Relaxed surfaces of BaCaSiO4 (Pnma)

Miller indices refer to the conventional cell with roughly a = 7.0 Å, b = 5.6 Å, c = 9.8 Å. A slab's termination, or an adsorbate's site, needn't be the most stable one. Unless it was free, the lattice is the bulk crystal's, which may come from another functional.

A (001) slab (8 Ba, 8 Ca, 32 O and 8 Si atoms), relaxed in r2SCAN with the first 28 atoms held:
56
Lattice="5.719 0 0 0 7.1802 0 0 0 33.8862" pbc="T T F"
Ca 1.43 3.622 12.652
O 2.95 1.528 13.005
O 5.628 1.528 13.005
Ba 4.289 6.041 13.745
Si 4.289 2.002 13.835
O 1.43 5.913 13.825
O 4.289 3.591 14.064
O 1.43 3.589 15.07
O 4.289 1.268 15.31
Si 1.43 5.179 15.3
Ba 1.43 1.139 15.39
O 0.091 5.652 16.13
O 2.769 5.652 16.13
Ca 4.289 3.559 16.483
Ca 4.289 7.149 17.403
O 0.091 2.062 17.757
O 2.769 2.062 17.757
Ba 1.43 4.729 18.496
Si 1.43 1.589 18.587
O 4.289 4.858 18.577
O 1.43 7.179 18.816
O 4.289 0.001 19.822
O 1.43 2.322 20.061
Ba 4.289 2.451 20.141
Si 4.289 5.592 20.051
O 2.95 5.119 20.881
O 5.628 5.119 20.881
Ca 1.43 0.031 21.235
Ca 4.289 0.284 8.306
O 0.07 1.936 8.35
O 2.789 1.936 8.35
Ba 1.43 4.519 8.941
O 4.289 5.196 8.959
Si 1.43 1.432 9.073
O 1.43 7.001 9.268
Si 4.289 5.609 10.544
O 4.289 0.038 10.635
O 1.43 2.168 10.573
Ba 4.289 2.533 10.664
O 2.954 4.997 11.295
O 5.625 4.997 11.295
Ca 1.43 0.046 11.725
Ca 1.43 3.637 22.161
O 2.954 1.407 22.592
O 5.625 1.407 22.592
Ba 4.289 6.123 23.223
Si 4.289 2.019 23.342
O 4.289 3.628 23.251
O 1.43 5.758 23.314
O 1.43 3.411 24.618
Si 1.43 5.022 24.813
Ba 1.43 0.929 24.945
O 4.289 1.605 24.927
O 0.07 5.526 25.536
O 2.789 5.526 25.536
Ca 4.289 3.875 25.581
